Relaxed structures: Im-3m Na(110) on P63/mmc Nb4AlC3(0001)

6 cells of Na(110) on 9 of Nb4AlC3(0001), with [001] along [5-4-10]; the film is strained by +4.6% and −1.4% in the plane and −0.3% along its normal. The learned potential PET-MAD placed the film on the substrate, for up to three pairs of terminations. DFT then relaxed up to 6 Å on each side of the interface, with the rest of the substrate held and the rest of the film rigid, and the same atoms of each slab alone.

The interface (Al9C27Na24Nb36), relaxed in r2SCAN+rVV10:
96
Lattice="-1.5676 8.1457 0 -9.4058 0 0 0 0 35.84" pbc="T T F"
Al -7.833 0.902 7.116
Al -4.698 0.902 7.116
Al -1.562 0.902 7.116
Al -9.401 3.617 7.116
Al -6.266 3.617 7.116
Al -3.13 3.617 7.116
Al -7.833 6.332 7.116
Al -4.698 6.332 7.116
Al -1.562 6.332 7.116
Nb -6.273 0.001 9.323
Nb -3.137 0.001 9.323
Nb -0.002 0.001 9.323
Nb -7.84 2.716 9.323
Nb -4.705 2.716 9.323
Nb -1.57 2.716 9.323
Nb -9.408 5.431 9.323
Nb -6.273 5.431 9.323
Nb -3.138 5.431 9.323
C -9.408 1.81 10.499
C -6.272 1.81 10.499
C -3.137 1.81 10.499
C -7.84 4.525 10.499
C -4.705 4.525 10.499
C -1.569 4.525 10.499
C -9.408 7.24 10.499
C -6.272 7.24 10.499
C -3.137 7.24 10.499
Nb -7.84 0.906 11.798
Nb -4.705 0.906 11.798
Nb -1.57 0.906 11.798
Nb -9.408 3.621 11.798
Nb -6.273 3.621 11.798
Nb -3.137 3.621 11.798
Nb -7.84 6.336 11.798
Nb -4.705 6.336 11.798
Nb -1.57 6.336 11.798
C -6.272 -0.001 13.119
C -0.002 -0.001 13.119
C -7.84 2.715 13.12
C -4.705 2.712 13.119
C -1.569 2.713 13.119
C -9.406 5.43 13.12
C -6.271 5.429 13.119
C -3.137 5.427 13.119
C -4.704 8.143 13.119
Nb -9.404 1.812 14.465
Nb -6.27 1.814 14.462
Nb -3.131 1.807 14.465
Nb -7.834 4.527 14.464
Nb -4.702 4.525 14.463
Nb -1.564 4.524 14.462
Nb -9.405 7.244 14.46
Nb -6.268 7.241 14.465
Nb -3.135 7.24 14.465
C -7.85 0.912 15.779
C -4.704 0.905 15.781
C -1.572 0.903 15.784
C -9.403 3.63 15.782
C -6.272 3.623 15.78
C -3.132 3.609 15.778
C -7.832 6.347 15.78
C -4.7 6.333 15.784
C -1.572 6.331 15.778
Nb -6.285 0.019 16.915
Nb -7.846 2.721 16.93
Nb -4.706 2.709 16.918
Nb -1.559 2.711 16.927
Nb -9.399 5.449 16.912
Nb -6.27 5.434 16.927
Nb -3.134 5.404 16.916
Nb -4.711 8.138 16.933
Nb -1.585 8.132 16.918
Na -8.559 0.928 19.798
Na -3.007 1.93 19.768
Na -6.144 3.629 19.779
Na -9.848 4.481 19.817
Na -3.462 6.545 19.803
Na -7 7.219 19.795
Na -5.795 1.401 22.843
Na -3.202 4.152 22.827
Na -9.975 6.832 22.835
Na -2.399 0.091 22.964
Na -9.19 2.767 22.961
Na -6.58 5.484 22.972
Na -8.84 0.734 25.897
Na -2.831 2.091 25.897
Na -6.228 3.449 25.897
Na -9.624 4.806 25.897
Na -3.615 6.164 25.897
Na -7.011 7.522 25.897
Na -2.439 0.059 28.843
Na -5.836 1.417 28.843
Na -9.232 2.774 28.843
Na -3.223 4.132 28.843
Na -6.619 5.489 28.843
Na -10.016 6.847 28.843

The strained slab of Im-3m Na(110) alone (Na24), relaxed in r2SCAN+rVV10:
24
Lattice="-1.5676 8.1457 0 -9.4058 0 0 0 0 22.4" pbc="T T F"
Na -8.807 0.743 6.567
Na -2.796 2.1 6.566
Na -6.192 3.461 6.57
Na -9.588 4.816 6.571
Na -3.58 6.174 6.564
Na -6.976 7.533 6.57
Na -2.417 0.062 9.67
Na -5.812 1.422 9.671
Na -9.209 2.777 9.673
Na -3.2 4.136 9.668
Na -6.598 5.494 9.672
Na -9.993 6.853 9.671
Na -8.843 0.739 12.654
Na -2.833 2.097 12.654
Na -6.23 3.454 12.654
Na -9.627 4.812 12.654
Na -3.617 6.17 12.654
Na -7.014 7.527 12.654
Na -2.441 0.064 15.6
Na -5.838 1.422 15.6
Na -9.235 2.78 15.6
Na -3.225 4.137 15.6
Na -6.622 5.495 15.6
Na -10.018 6.852 15.6

The interface (Al9C27Na24Nb36), relaxed in r2SCAN+rVV10:
96
Lattice="-1.5676 8.1457 0 -9.4058 0 0 0 0 34.56" pbc="T T F"
Nb -7.836 2.714 6.611
Nb -4.701 2.714 6.611
Nb -1.566 2.714 6.611
Nb -9.404 5.429 6.611
Nb -6.269 5.429 6.611
Nb -3.133 5.429 6.611
Nb -10.972 8.145 6.611
Nb -7.836 8.145 6.611
Nb -4.701 8.145 6.611
C -7.837 0.903 7.719
C -4.702 0.903 7.719
C -1.567 0.903 7.719
C -9.405 3.619 7.719
C -6.27 3.619 7.719
C -3.134 3.619 7.719
C -7.837 6.334 7.719
C -4.702 6.334 7.719
C -1.567 6.334 7.719
Nb -9.404 1.811 9.094
Nb -6.269 1.811 9.094
Nb -3.134 1.811 9.094
Nb -7.837 4.526 9.094
Nb -4.701 4.526 9.094
Nb -1.566 4.526 9.094
Nb -9.404 7.241 9.094
Nb -6.269 7.241 9.094
Nb -3.134 7.241 9.094
C -7.837 2.713 10.39
C -4.702 2.713 10.39
C -1.567 2.713 10.39
C -9.405 5.428 10.39
C -6.269 5.428 10.39
C -3.134 5.428 10.39
C -7.837 8.143 10.39
C -4.702 8.143 10.39
C -1.567 8.143 10.39
Nb -7.839 0.892 11.725
Nb -4.701 0.9 11.728
Nb -1.562 0.9 11.734
Nb -9.412 3.609 11.729
Nb -6.267 3.611 11.722
Nb -3.138 3.618 11.746
Nb -7.84 6.322 11.72
Nb -4.693 6.332 11.73
Nb -1.571 6.324 11.745
C -9.409 1.804 13.025
C -6.261 1.806 13.012
C -3.146 1.82 13.03
C -7.846 4.523 13.006
C -4.699 4.53 13.034
C -1.583 4.521 13.047
C -9.403 7.221 13.029
C -6.261 7.25 13.002
C -3.124 7.245 13.042
Nb -3.132 0.009 14.216
Nb -7.83 2.707 14.183
Nb -4.713 2.72 14.242
Nb -1.573 2.696 14.236
Nb -9.408 5.401 14.235
Nb -6.286 5.443 14.179
Nb -10.947 8.142 14.241
Nb -7.823 8.137 14.202
Nb -3.143 5.435 14.264
Al -6.411 3.849 16.408
Al -1.504 0.733 16.49
Al -4.691 0.942 16.509
Al -7.57 0.991 16.46
Al -9.362 3.285 16.462
Al -3.136 3.665 16.535
Al -7.959 6.34 16.456
Al -1.497 6.334 16.542
Al -4.936 6.457 16.459
Na -8.956 0.171 19.108
Na -9.363 4.796 19.118
Na -3.483 5.573 19.104
Na -2.655 1.892 19.157
Na -6.192 2.629 19.169
Na -6.71 7.263 19.178
Na -9.183 2.352 22.104
Na -6.555 5.011 22.125
Na -3.95 7.757 22.127
Na -3.187 3.673 22.235
Na -9.97 6.409 22.24
Na -5.793 0.921 22.279
Na -8.815 0.27 25.2
Na -2.805 1.627 25.2
Na -6.202 2.985 25.2
Na -9.598 4.342 25.2
Na -3.589 5.7 25.2
Na -6.986 7.058 25.2
Na -5.81 0.952 28.146
Na -9.206 2.31 28.146
Na -3.197 3.668 28.146
Na -6.593 5.025 28.146
Na -9.99 6.383 28.146
Na -3.981 7.74 28.146
